Relaxed structures from a DFT study of interstitial H near the interface of amorphous ZrO2 on amorphous SiO2

They can include metastable forms and reference structures, such as a clean host or a free molecule. Learned potentials proposed many of the starting structures, and made any amorphous part.

A periodic cell (HO150Si35Zr40, net moment 1 μB), relaxed in r2SCAN:
226
Lattice="11 0 0 0 11 0 0 0 24.5741" pbc="T T T"
O 7.042 3.666 0.084
Zr 8.045 7.339 0.112
Si 8.024 2.362 0.191
Zr 3.266 10.753 0.254
O 0.749 8.67 0.48
O 1.219 3.286 0.564
O 7.077 1.222 0.917
Zr 4.321 7.581 0.916
O 9.323 2.787 1.093
Zr 10.608 4.646 1.175
O 6.243 7.997 1.218
O 1.562 0.28 1.294
Zr 10.778 10.301 1.284
O 9.038 8.716 1.397
O 8.71 5.836 1.475
Zr 7.271 10.073 1.466
O 3.964 0.856 1.89
O 3.353 9.239 1.935
O 9.072 0.124 2.092
Zr 2.265 2.153 2.108
O 0.624 5.919 2.319
O 4.236 3.337 2.455
O 3.445 6.678 2.511
Zr 5.688 1.932 2.715
O 5.837 10.764 2.921
O 0.243 1.713 3.007
O 7.405 2.99 3.007
O 0.217 9.115 2.996
Zr 9.278 1.92 3.175
Zr 7.875 4.986 3.187
O 9.813 4.14 3.255
Zr 1.68 7.639 3.296
O 7.513 9.068 3.292
O 1.856 3.683 3.438
Zr 9.364 8.276 3.463
Zr 3.673 10.468 3.558
Zr 3.901 4.983 3.676
O 5.936 5.447 3.658
O 2.543 1.045 3.967
Zr 0.427 4.983 4.389
O 8.325 6.633 4.354
O 8.137 0.563 4.47
O 10.901 7.132 4.516
O 2.724 8.803 4.585
O 5.369 1.686 4.661
O 2.23 6.037 4.694
Zr 6.694 10.091 4.794
Zr 1.105 2.105 5.038
O 9.918 2.264 5.295
O 4.711 10.198 5.253
O 3.973 3.927 5.42
O 9.229 9.1 5.374
O 7.594 4.389 5.52
O 6.213 8.21 5.553
O 0.306 0.175 5.712
Zr 6.542 6.21 5.705
O 4.506 6.359 5.678
O 1.374 3.923 5.965
Zr 9.265 0.296 6.141
O 10.161 5.262 6.151
Zr 4.17 8.407 6.236
Zr 9.873 7.279 6.336
Zr 4.487 2.204 6.414
O 2.481 1.634 6.716
Zr 9.005 3.6 6.666
Zr 2.814 5.215 6.686
O 7.282 10.462 6.907
O 8.043 6.782 7.137
O 8.29 1.743 7.207
O 0.513 8.084 7.235
H 7.049 9.606 7.309
Zr 0.939 10.133 7.261
O 2.875 9.749 7.422
O 4.957 0.583 7.642
O 3.227 7.069 7.627
O 5.938 2.94 7.727
O 9.887 10.345 7.857
O 5.173 8.796 8.004
O 0.022 3.013 8.148
O 3.453 3.723 8.055
O 1.277 5.538 8.139
O 5.811 5.781 8.243
Zr 6.76 1.112 8.469
Zr 1.877 2.281 8.592
O 8.777 4.21 8.623
O 1.028 0.418 8.812
Zr 1.688 7.426 8.944
Zr 7.796 6.058 9.068
Zr 4.025 10.397 9.085
Zr 10.848 4.637 9.336
O 9.811 6.525 9.333
Zr 5.105 4.052 9.385
Zr 4.906 7.399 9.445
O 3.421 1.354 9.651
O 8.487 1.188 9.796
O 3.203 8.564 9.781
O 0.437 8.938 9.773
O 6.095 10.492 9.767
O 6.958 7.656 9.908
Zr 10.17 10.801 9.853
O 3.757 5.836 10.077
O 6.024 2.248 10.194
O 1.413 3.561 10.427
O 6.88 4.687 10.37
O 1.062 6.271 10.637
Zr 8.02 2.988 10.754
O 9.076 9.301 10.803
O 9.872 3.797 11.059
Zr 10.407 7.659 11.056
O 10.912 0.937 11.245
O 4.027 3.686 11.202
Zr 7.065 9.385 11.17
O 3.885 10.605 11.443
O 5.118 8.334 11.451
Zr 4.201 1.697 11.589
Zr 2.597 5.097 11.63
O 8.921 6.644 12.043
Zr 0.265 2.653 12.067
Si 4.181 9.311 12.363
O 7.391 10.912 12.355
O 2.38 1.921 12.536
O 7.937 2.452 12.629
O 0.37 7.81 12.753
O 5.494 1.609 13.066
Si 7.057 1.219 13.233
O 1.034 4.37 13.193
O 3.488 5.941 13.204
O 7.253 8.214 13.177
O 2.921 8.703 13.175
Si 8.374 7.044 13.487
O 5.216 9.751 13.574
O 0.312 1.906 13.947
Si 1.845 1.444 14.023
O 1.991 10.873 14.17
O 7.693 5.843 14.322
Si 0.058 7.593 14.312
Si 6.159 8.687 14.336
O 9.653 4.174 14.461
O 9.45 7.775 14.464
Si 2.301 9.358 14.536
Si 0.248 4.579 14.639
Si 4.323 6.059 14.575
O 5.359 7.328 14.628
O 7.445 0.942 14.777
O 5.062 4.624 14.793
O 0.438 6.156 14.907
O 2.783 2.183 15.09
O 0.951 8.681 15.092
Si 8.393 4.766 15.32
O 7.036 9.408 15.491
O 3.384 9.298 15.733
O 7.22 3.803 15.924
Si 7.666 10.869 15.943
O 0.695 3.875 16.023
O 3.47 6.296 15.953
Si 5.603 3.908 16.151
O 9.219 10.911 16.43
O 4.946 2.45 16.453
Si 3.394 2.004 16.572
O 9.097 5.484 16.583
O 3.094 0.512 17.085
O 0.315 1.428 17.058
Si 3.366 9.939 17.214
O 6.858 0.295 17.27
Si 0.899 2.945 17.322
O 5.075 4.817 17.408
Si 4.207 6.201 17.403
Si 10.007 0.653 17.646
O 2.504 2.925 17.57
O 5.322 7.347 17.656
O 4.789 9.838 17.884
Si 8.933 5.726 18.162
O 2.381 9.083 18.165
O 9.151 1.805 18.435
O 7.629 6.565 18.447
Si 6.175 10.384 18.395
O 3.099 6.481 18.552
O 0.167 3.466 18.678
O 10.21 6.547 18.688
Si 6.443 7.533 18.808
O 7.018 9.048 18.762
O 10.349 10.557 18.792
O 8.716 4.336 18.944
Si 2.598 7.881 19.241
Si 9.689 3.102 19.259
O 5.953 0.27 19.706
O 1.206 7.614 19.944
Si 10.668 7.222 20.075
O 5.899 7.125 20.281
Si 9.865 10.19 20.299
O 3.636 8.372 20.402
O 9.852 8.582 20.43
O 8.39 10.751 20.642
Si 6.991 0.506 20.903
O 9.662 2.873 20.875
O 7.193 2.091 21.023
O 10.466 6.144 21.276
Si 4.71 7.545 21.298
O 10.887 10.902 21.341
Si 8.355 2.855 21.84
O 3.935 6.258 21.901
O 7.794 4.321 22.217
O 6.29 10.966 22.247
O 5.385 8.481 22.46
Si 0.396 0.327 22.807
O 0.967 1.861 22.808
Si 10.667 6.563 22.833
O 1.043 7.482 22.764
O 5.183 4.195 22.891
O 2.578 4.093 22.958
Si 3.857 5.121 23.072
O 1.685 10.268 23.127
O 8.566 2.055 23.25
Si 6.103 9.72 23.225
O 9.427 7.455 23.308
Si 6.671 4.6 23.365
Si 1.956 2.794 23.719
Si 1.58 8.659 23.697
O 6.742 6.137 23.775
O 10.774 5.338 23.892
O 10.383 0.017 24.001
O 7.495 9.343 23.971
O 3.163 8.612 24.052
O 3.089 1.783 24.301
O 3.888 5.901 24.483
O 5.242 10.225 24.523

A periodic cell (HO150Si35Zr40, charge -1), relaxed in r2SCAN:
226
Lattice="11 0 0 0 11 0 0 0 24.5741" pbc="T T T"
O 7.085 3.648 0.113
Zr 8.081 7.351 0.106
Si 8.061 2.316 0.185
Zr 3.279 10.691 0.272
O 0.767 8.604 0.49
O 1.245 3.239 0.56
O 7.09 1.164 0.84
Zr 4.355 7.544 0.946
O 9.38 2.748 1.054
Zr 10.653 4.637 1.144
O 1.552 0.227 1.301
O 8.779 5.731 1.268
O 6.276 7.99 1.265
Zr 10.771 10.229 1.294
O 9.063 8.657 1.454
Zr 7.321 10.066 1.538
O 3.966 0.795 1.899
O 3.439 9.228 1.938
O 9.103 0.134 2.058
Zr 2.247 2.084 2.114
O 0.601 5.917 2.346
O 4.136 3.264 2.391
O 3.395 6.663 2.498
Zr 5.675 1.892 2.654
O 7.427 2.868 2.847
Zr 7.792 4.874 2.897
O 0.233 9.107 3.035
O 5.923 10.8 2.958
O 0.291 1.661 3.064
Zr 9.336 1.922 3.193
O 9.801 4.154 3.183
Zr 1.675 7.64 3.337
O 5.825 5.367 3.373
O 7.623 9.149 3.389
O 1.784 3.649 3.45
Zr 3.766 4.906 3.586
Zr 9.404 8.231 3.588
Zr 3.778 10.437 3.589
O 2.616 1.03 4.009
O 8.213 6.554 4.004
Zr 0.272 5.055 4.444
O 8.342 0.592 4.498
O 5.392 1.74 4.616
O 10.923 7.109 4.583
O 2.806 8.787 4.556
O 2.164 6.004 4.665
Zr 6.872 10.082 4.997
Zr 1.183 2.099 5.077
O 7.5 4.269 5.062
O 4.864 10.149 5.244
O 9.994 2.525 5.289
Zr 6.519 6.159 5.32
O 3.907 3.936 5.369
O 9.205 8.928 5.524
O 4.516 6.331 5.606
O 6.338 8.144 5.604
O 0.328 0.269 5.677
O 1.264 3.967 5.91
O 10.109 5.334 6.192
Zr 9.306 0.61 6.275
Zr 4.277 8.378 6.261
Zr 4.532 2.249 6.354
Zr 8.701 3.898 6.593
O 2.509 1.714 6.681
Zr 2.79 5.25 6.669
Zr 9.785 7.351 6.75
O 7.466 10.728 6.868
O 7.78 5.929 6.977
O 2.989 9.81 7.156
Zr 1.06 10.157 7.163
O 8.379 2.02 7.309
O 0.551 8.162 7.318
O 4.952 0.626 7.568
O 3.18 7.086 7.592
O 5.992 2.968 7.653
H 8.412 8.052 7.881
O 10.138 10.625 7.916
O 3.457 3.78 8.03
O 5.128 8.811 8.044
O 1.266 5.532 8.11
O 0.135 2.879 8.277
Zr 6.806 1.009 8.382
O 5.576 5.804 8.56
Zr 1.978 2.295 8.664
O 8.807 4.205 8.711
O 1.619 0.244 8.809
Zr 7.684 6.079 9.028
Zr 3.861 10.531 8.966
O 9.792 6.548 9.109
Zr 1.703 7.364 9.065
Zr 10.832 4.599 9.302
Zr 5.151 3.942 9.37
Zr 4.817 7.503 9.52
O 3.65 1.589 9.684
O 3.097 8.764 9.682
O 6.002 10.548 9.743
O 8.494 1.055 9.784
O 0.388 8.88 9.877
Zr 10.206 10.713 9.913
O 6.863 7.636 10.008
O 6.117 2.252 10.194
O 3.315 6.234 10.208
O 6.927 4.646 10.35
O 1.471 3.581 10.482
Zr 8.094 2.957 10.631
O 0.82 6.149 10.631
O 9.023 9.294 10.821
Zr 10.282 7.569 11.006
O 0.069 0.98 11.1
O 9.919 3.813 11.062
Zr 6.992 9.451 11.092
O 4.074 3.864 11.187
O 5.01 8.484 11.468
O 3.819 10.781 11.543
Zr 4.263 1.821 11.647
Zr 2.512 5.154 11.678
O 8.774 6.585 11.961
Zr 0.279 2.672 12.053
Si 4.104 9.454 12.407
O 7.314 10.889 12.388
O 8.119 2.382 12.535
O 2.427 2.053 12.597
O 0.308 7.675 12.69
O 5.61 1.771 13.082
O 7.143 8.209 13.116
Si 7.147 1.264 13.203
O 0.941 4.405 13.244
O 2.833 8.777 13.158
O 3.401 5.963 13.307
Si 8.246 7.02 13.4
O 5.12 9.811 13.663
O 0.302 1.906 13.932
Si 1.851 1.512 14.042
O 2.026 10.947 14.209
O 7.588 5.819 14.256
Si 10.966 7.583 14.251
Si 6.115 8.723 14.314
O 9.353 7.738 14.354
Si 2.197 9.4 14.523
O 9.6 4.229 14.592
Si 4.282 6.098 14.64
Si 0.197 4.627 14.699
O 5.314 7.372 14.661
O 7.54 0.986 14.755
O 5.024 4.659 14.86
O 0.379 6.209 14.978
O 0.784 8.773 14.968
O 2.752 2.238 15.149
Si 8.302 4.851 15.346
O 7.06 9.432 15.427
O 3.207 9.244 15.774
Si 7.698 10.879 15.897
O 7.19 3.832 15.965
O 0.677 3.908 16.074
O 3.498 6.335 16.063
Si 5.577 3.914 16.192
O 9.242 10.873 16.423
O 4.951 2.44 16.466
Si 3.401 2.009 16.604
O 8.862 5.729 16.586
O 0.333 1.418 17.04
O 3.152 0.507 17.108
O 6.867 0.294 17.218
Si 3.362 9.926 17.221
Si 0.909 2.934 17.338
O 5.045 4.766 17.487
Si 4.293 6.213 17.475
Si 10.035 0.622 17.628
O 2.509 2.912 17.615
O 5.537 7.237 17.651
O 4.843 9.742 17.761
Si 8.944 5.754 18.187
O 2.422 9.159 18.284
Si 6.192 10.357 18.325
O 9.163 1.754 18.423
O 10.314 6.468 18.648
O 0.188 3.41 18.712
O 3.251 6.587 18.655
O 7.072 9.058 18.731
O 8.739 4.279 18.795
O 7.781 6.594 18.849
O 10.4 10.536 18.777
Si 6.525 7.542 18.891
Si 9.685 3.066 19.229
Si 2.642 7.942 19.337
O 5.952 0.231 19.649
Si 10.696 7.185 20.044
O 1.23 7.591 19.95
O 5.848 7.219 20.32
Si 9.888 10.157 20.273
O 9.861 8.543 20.369
O 3.595 8.435 20.566
O 8.412 10.734 20.594
O 9.62 2.88 20.844
Si 6.993 0.458 20.856
O 7.173 2.046 21.005
O 10.483 6.117 21.25
O 10.901 10.844 21.341
Si 4.692 7.561 21.389
Si 8.325 2.829 21.823
O 3.951 6.229 21.938
O 7.771 4.293 22.214
O 6.303 10.884 22.187
O 5.409 8.427 22.57
O 1.064 7.466 22.737
Si 0.412 0.27 22.811
O 0.983 1.807 22.807
Si 10.701 6.529 22.809
O 5.201 4.163 22.933
O 2.606 4.038 22.962
Si 3.871 5.082 23.105
O 1.704 10.216 23.136
O 8.568 2.032 23.223
O 9.454 7.412 23.29
Si 6.135 9.71 23.256
Si 6.689 4.586 23.399
Si 1.979 2.737 23.721
Si 1.6 8.611 23.708
O 10.866 5.304 23.848
O 6.748 6.122 23.81
O 7.529 9.351 23.999
O 10.396 10.952 23.997
O 3.179 8.556 24.075
O 3.102 1.72 24.301
O 3.894 5.854 24.517
O 5.25 10.24 24.513

A periodic cell (HO150Si35Zr40, charge -1), relaxed in r2SCAN:
226
Lattice="11 0 0 0 11 0 0 0 24.5741" pbc="T T T"
O 7.054 3.69 0.075
Zr 8.077 7.341 0.137
Si 8.011 2.367 0.194
Zr 3.325 10.777 0.198
O 1.28 3.261 0.54
O 0.797 8.737 0.539
O 7.039 1.244 0.901
Zr 4.354 7.593 0.889
O 9.326 2.779 1.079
O 1.643 0.311 1.216
Zr 10.627 4.612 1.158
O 6.275 7.981 1.225
O 9.057 8.727 1.393
Zr 10.815 10.421 1.373
O 8.747 5.833 1.487
Zr 7.263 10.072 1.483
O 3.993 0.877 1.867
O 3.4 9.248 1.905
O 9.01 0.133 2.03
Zr 2.252 2.118 2.107
O 0.668 5.868 2.276
O 4.165 3.358 2.529
O 3.481 6.683 2.473
Zr 5.675 1.945 2.73
O 0.18 1.413 2.919
O 5.851 10.77 2.947
O 7.391 3.012 2.982
O 0.231 9.157 2.998
Zr 9.259 1.894 3.162
O 9.836 4.117 3.229
Zr 7.9 4.998 3.232
Zr 1.689 7.66 3.223
O 7.523 9.067 3.3
O 1.563 3.473 3.449
Zr 9.364 8.282 3.423
Zr 3.746 10.443 3.531
Zr 3.994 5.059 3.727
O 5.975 5.486 3.695
O 2.555 0.996 3.956
O 8.174 0.583 4.41
Zr 0.395 4.996 4.367
O 8.414 6.634 4.35
O 10.968 7.128 4.429
O 2.749 8.77 4.517
O 2.216 5.974 4.606
O 5.345 1.675 4.654
Zr 6.721 10.024 4.902
Zr 1.136 1.969 5.068
O 10.005 2.33 5.232
O 9.237 9.095 5.332
O 4.722 10.155 5.259
O 3.891 3.847 5.383
O 7.65 4.376 5.466
O 4.468 6.261 5.65
O 6.193 8.105 5.564
O 0.275 0.135 5.704
Zr 6.526 6.128 5.843
O 1.288 3.871 5.882
Zr 9.203 0.358 6.142
O 10.226 5.278 6.065
Zr 4.133 8.355 6.222
Zr 9.849 7.29 6.253
Zr 4.457 2.14 6.415
O 2.409 1.592 6.695
Zr 9.065 3.642 6.693
Zr 2.77 5.139 6.679
O 7.3 10.624 6.764
O 8.161 6.637 7.081
O 0.445 8.029 7.237
O 8.392 1.823 7.259
Zr 0.835 10.069 7.276
O 2.764 9.721 7.429
O 3.068 7.039 7.454
O 4.881 0.51 7.651
O 5.942 2.801 7.656
O 9.809 10.324 7.851
O 3.422 3.632 8.005
O 5.002 8.777 7.976
O 10.998 3.037 8.124
O 5.8 5.564 8.072
O 1.272 5.476 8.17
Zr 6.778 0.909 8.343
H 6.672 7.55 8.404
Zr 1.821 2.246 8.627
O 8.792 4.261 8.599
O 0.935 0.419 8.789
Zr 1.708 7.403 8.927
Zr 7.753 6.132 9.083
Zr 3.964 10.318 9.079
Zr 5.134 3.964 9.301
Zr 10.805 4.639 9.37
O 9.777 6.505 9.447
Zr 5.069 7.391 9.494
O 3.345 1.297 9.642
O 0.44 8.92 9.741
O 6.088 10.326 9.742
O 8.435 1.089 9.766
O 3.226 8.472 9.772
Zr 10.122 10.767 9.845
O 3.823 5.819 9.994
O 5.976 2.145 10.158
O 6.861 4.588 10.285
O 1.397 3.539 10.418
O 6.986 7.349 10.494
Zr 7.978 2.907 10.688
O 1.092 6.278 10.665
O 9.069 9.249 10.806
O 9.838 3.723 11.041
O 4.018 3.653 11.139
Zr 10.439 7.661 11.106
O 10.87 0.92 11.232
Zr 7.064 9.322 11.224
Zr 4.208 1.673 11.539
O 5.076 8.34 11.508
O 3.839 10.59 11.456
Zr 2.644 5.092 11.558
Zr 0.258 2.629 12.057
O 9.093 6.626 12.253
Si 4.166 9.327 12.402
O 7.389 10.888 12.377
O 2.38 1.903 12.527
O 7.888 2.438 12.588
O 0.375 8.007 12.804
O 5.463 1.583 13.057
Si 7.028 1.208 13.22
O 1.022 4.361 13.158
O 3.504 5.927 13.16
O 7.296 8.236 13.254
O 2.94 8.702 13.252
Si 8.437 7.101 13.617
O 5.221 9.778 13.597
O 0.311 1.89 13.943
Si 1.851 1.448 14.016
O 2.001 10.881 14.225
Si 0.078 7.673 14.346
O 9.635 4.18 14.448
Si 6.154 8.706 14.36
O 7.725 5.932 14.476
Si 4.319 6.072 14.536
Si 0.235 4.603 14.587
O 5.344 7.345 14.614
O 9.485 7.882 14.594
Si 2.333 9.374 14.603
O 7.42 0.963 14.776
O 5.074 4.647 14.782
O 0.421 6.183 14.83
O 2.774 2.209 15.087
O 1.013 8.672 15.199
Si 8.416 4.765 15.364
O 6.996 9.434 15.54
O 3.434 9.345 15.79
O 3.45 6.312 15.91
O 7.216 3.821 15.952
O 0.693 3.915 15.983
Si 7.62 10.906 15.957
Si 5.598 3.948 16.151
O 4.921 2.503 16.473
O 9.166 10.954 16.471
Si 3.37 2.051 16.575
O 9.185 5.38 16.645
O 3.083 0.565 17.113
O 0.272 1.484 17.059
O 6.786 0.348 17.267
Si 0.864 3.002 17.294
Si 3.354 9.994 17.264
O 5.07 4.879 17.394
Si 4.189 6.254 17.358
O 2.467 2.973 17.563
O 5.293 7.417 17.604
Si 9.973 0.709 17.664
O 4.737 9.89 18.014
Si 8.929 5.746 18.184
O 2.339 9.136 18.185
O 7.609 6.605 18.313
O 9.118 1.867 18.448
Si 6.159 10.431 18.419
O 3.083 6.533 18.511
O 0.124 3.54 18.645
O 10.181 6.599 18.716
Si 6.437 7.574 18.739
O 7.02 9.089 18.728
O 10.338 10.623 18.815
O 8.685 4.403 19.045
Si 2.591 7.918 19.235
Si 9.67 3.156 19.277
O 5.976 0.31 19.738
O 1.214 7.626 19.96
Si 10.672 7.256 20.097
O 5.912 7.147 20.216
Si 9.874 10.23 20.321
O 3.647 8.39 20.386
O 9.869 8.621 20.448
O 8.396 10.773 20.671
Si 7.007 0.542 20.936
O 9.689 2.887 20.887
O 7.212 2.127 21.037
O 10.488 6.168 21.289
Si 4.738 7.561 21.258
O 10.892 10.93 21.367
Si 8.382 2.879 21.855
O 3.973 6.268 21.859
O 7.837 4.351 22.226
O 6.306 10.997 22.277
O 5.425 8.499 22.411
Si 0.418 0.344 22.832
O 0.994 1.875 22.794
O 1.056 7.491 22.818
O 2.61 4.106 22.925
O 5.218 4.215 22.859
Si 10.687 6.567 22.852
Si 3.889 5.137 23.038
O 1.702 10.276 23.119
Si 6.148 9.712 23.217
O 8.57 2.062 23.254
O 9.448 7.454 23.322
Si 6.697 4.629 23.36
Si 2.016 2.791 23.684
Si 1.591 8.685 23.736
O 6.757 6.165 23.767
O 10.786 5.317 23.882
O 10.425 0.052 24.043
O 3.188 8.628 24.029
O 7.531 9.33 23.958
O 3.176 1.772 24.186
O 3.91 5.918 24.444
O 5.287 10.183 24.53

A periodic cell (HO150Si35Zr40, charge -1), relaxed in r2SCAN:
226
Lattice="11 0 0 0 11 0 0 0 24.5741" pbc="T T T"
O 7.015 3.728 0.043
Zr 8.027 7.389 0.125
Si 7.977 2.412 0.173
Zr 3.26 10.798 0.256
O 0.724 8.721 0.501
O 1.187 3.304 0.56
O 7.009 1.298 0.911
Zr 4.304 7.616 0.935
O 9.291 2.843 1.052
Zr 10.578 4.695 1.183
O 6.229 8.043 1.237
O 1.55 0.324 1.273
Zr 10.755 10.37 1.313
O 9.021 8.755 1.415
O 8.687 5.874 1.465
Zr 7.255 10.144 1.493
O 3.925 0.907 1.892
O 3.358 9.285 1.933
O 9.028 0.215 1.998
Zr 2.204 2.175 2.12
O 0.586 5.958 2.336
O 4.138 3.369 2.517
O 3.377 6.718 2.495
Zr 5.642 1.995 2.718
O 5.792 10.833 2.932
O 0.202 1.607 3.009
O 7.365 3.061 2.964
O 0.197 9.183 3.016
Zr 9.264 1.981 3.146
O 9.787 4.193 3.235
Zr 7.801 5.05 3.188
Zr 1.649 7.702 3.311
O 7.579 9.277 3.335
O 1.615 3.62 3.462
O 5.888 5.54 3.493
Zr 9.331 8.343 3.489
Zr 3.683 10.485 3.576
Zr 3.912 5.086 3.705
O 2.559 1.087 3.991
O 8.306 6.71 4.348
O 8.21 0.687 4.419
Zr 0.322 5.066 4.416
O 10.899 7.177 4.531
O 2.751 8.808 4.571
O 5.456 1.718 4.686
O 2.15 6.042 4.67
Zr 6.653 10.262 4.88
Zr 1.132 2.087 5.077
O 9.967 2.465 5.269
O 6.132 8.302 5.268
O 4.648 10.307 5.322
O 3.824 3.836 5.366
O 7.497 4.472 5.44
O 9.255 9.124 5.422
O 4.45 6.247 5.531
O 0.263 0.25 5.653
Zr 6.524 6.369 5.744
O 1.24 3.948 5.917
O 10.11 5.336 6.12
Zr 9.208 0.443 6.172
Zr 4.263 8.417 6.285
Zr 4.492 2.194 6.418
Zr 9.807 7.362 6.385
Zr 8.895 3.722 6.623
O 2.416 1.621 6.717
Zr 2.805 5.178 6.659
O 7.294 10.715 6.773
O 8.025 6.758 7.195
H 5.593 7.273 7.153
O 0.479 8.145 7.231
Zr 0.936 10.192 7.186
O 8.402 1.885 7.3
O 2.799 9.639 7.432
O 3.319 7.002 7.636
O 4.839 0.623 7.704
O 5.963 2.882 7.694
O 9.944 10.447 7.856
O 3.463 3.704 8.035
O 1.28 5.573 8.05
O 5.074 9.048 8.091
O 0.117 2.993 8.234
Zr 6.758 0.994 8.385
O 5.901 5.593 8.404
O 8.851 4.257 8.601
Zr 1.925 2.26 8.669
O 1.187 0.341 8.84
Zr 1.699 7.474 8.867
Zr 3.908 10.405 9.139
Zr 7.836 6.015 9.22
Zr 10.91 4.656 9.33
O 9.864 6.56 9.293
Zr 4.943 7.387 9.254
Zr 5.153 3.98 9.439
O 3.476 1.446 9.742
O 8.475 1.063 9.777
O 6.946 7.708 9.788
O 3.19 8.503 9.79
O 0.455 8.942 9.813
O 6.053 10.56 9.823
Zr 10.217 10.774 9.858
O 3.851 5.825 10.115
O 6.07 2.23 10.22
O 1.481 3.617 10.478
O 6.978 4.603 10.465
O 1.11 6.274 10.537
Zr 8.088 2.878 10.725
O 9.111 9.285 10.812
O 9.909 3.812 11.043
Zr 10.442 7.631 11.023
Zr 7.06 9.395 11.097
O 10.931 1.03 11.169
O 4.085 3.693 11.3
O 5.134 8.353 11.384
O 3.842 10.608 11.462
Zr 4.264 1.701 11.648
Zr 2.68 5.156 11.602
O 8.834 6.607 11.857
Zr 0.308 2.705 12.086
Si 4.179 9.28 12.321
O 7.414 10.823 12.41
O 2.408 1.931 12.562
O 8.061 2.356 12.609
O 0.429 7.488 12.725
O 5.587 1.594 13.107
O 7.218 8.143 13.095
O 2.895 8.67 13.108
Si 7.142 1.168 13.243
O 0.99 4.367 13.301
O 3.49 5.942 13.267
Si 8.328 6.955 13.335
O 5.184 9.691 13.573
O 0.314 1.86 13.941
Si 1.85 1.419 14.021
O 7.678 5.732 14.164
O 2.027 10.849 14.155
Si 0.045 7.474 14.278
O 9.43 7.662 14.303
Si 6.181 8.643 14.285
Si 2.267 9.312 14.469
Si 4.345 6.041 14.62
O 9.655 4.164 14.663
O 5.406 7.288 14.661
O 7.543 0.925 14.794
Si 0.255 4.555 14.759
O 5.057 4.59 14.833
O 0.87 8.679 14.958
O 2.774 2.138 15.12
O 0.413 6.134 15.081
Si 8.336 4.821 15.342
O 7.096 9.364 15.412
O 3.31 9.186 15.698
Si 7.722 10.804 15.916
O 7.219 3.805 15.958
O 3.544 6.288 16.031
O 0.734 3.829 16.127
Si 5.604 3.85 16.171
O 4.991 2.367 16.421
O 9.268 10.812 16.433
Si 3.444 1.922 16.567
O 8.817 5.765 16.575
O 3.209 0.418 17.064
O 0.374 1.334 17.058
O 6.885 0.194 17.239
Si 3.4 9.837 17.166
Si 0.967 2.839 17.373
O 5.04 4.685 17.463
Si 4.304 6.141 17.461
Si 10.06 0.561 17.638
O 2.571 2.805 17.612
O 5.556 7.145 17.679
O 4.854 9.637 17.774
Si 8.95 5.732 18.177
O 2.402 9.064 18.172
Si 6.197 10.262 18.341
O 9.197 1.701 18.43
O 3.24 6.518 18.622
O 8.824 4.225 18.711
O 10.298 6.476 18.658
O 0.26 3.304 18.761
O 7.082 8.97 18.759
O 10.403 10.478 18.793
O 7.768 6.485 18.918
Si 6.527 7.457 18.931
Si 9.728 3.016 19.228
Si 2.634 7.893 19.273
O 5.936 0.158 19.646
O 1.239 7.559 19.939
Si 10.698 7.179 20.058
Si 9.876 10.148 20.294
O 5.836 7.174 20.361
O 9.88 8.538 20.414
O 3.604 8.453 20.46
O 8.387 10.704 20.598
Si 6.975 0.449 20.84
O 9.6 2.879 20.845
O 7.162 2.039 20.944
O 10.476 6.134 21.284
O 10.864 10.894 21.347
Si 4.652 7.601 21.366
Si 8.279 2.841 21.794
O 3.849 6.318 21.933
O 7.71 4.311 22.137
O 6.276 10.944 22.195
O 5.343 8.501 22.537
Si 0.379 0.347 22.808
O 0.939 1.887 22.792
Si 10.644 6.603 22.835
O 1.009 7.537 22.772
O 5.141 4.256 22.865
O 2.536 4.132 22.968
Si 3.812 5.163 23.089
O 1.673 10.3 23.13
O 8.485 2.07 23.221
Si 6.093 9.756 23.244
Si 6.641 4.651 23.322
O 9.394 7.488 23.293
Si 1.926 2.818 23.715
O 6.752 6.186 23.727
Si 1.555 8.7 23.72
O 10.758 5.389 23.904
O 10.369 0.049 24.003
O 7.485 9.392 23.984
O 3.138 8.641 24.07
O 3.074 1.813 24.265
O 3.877 5.927 24.505
O 5.234 10.3 24.52
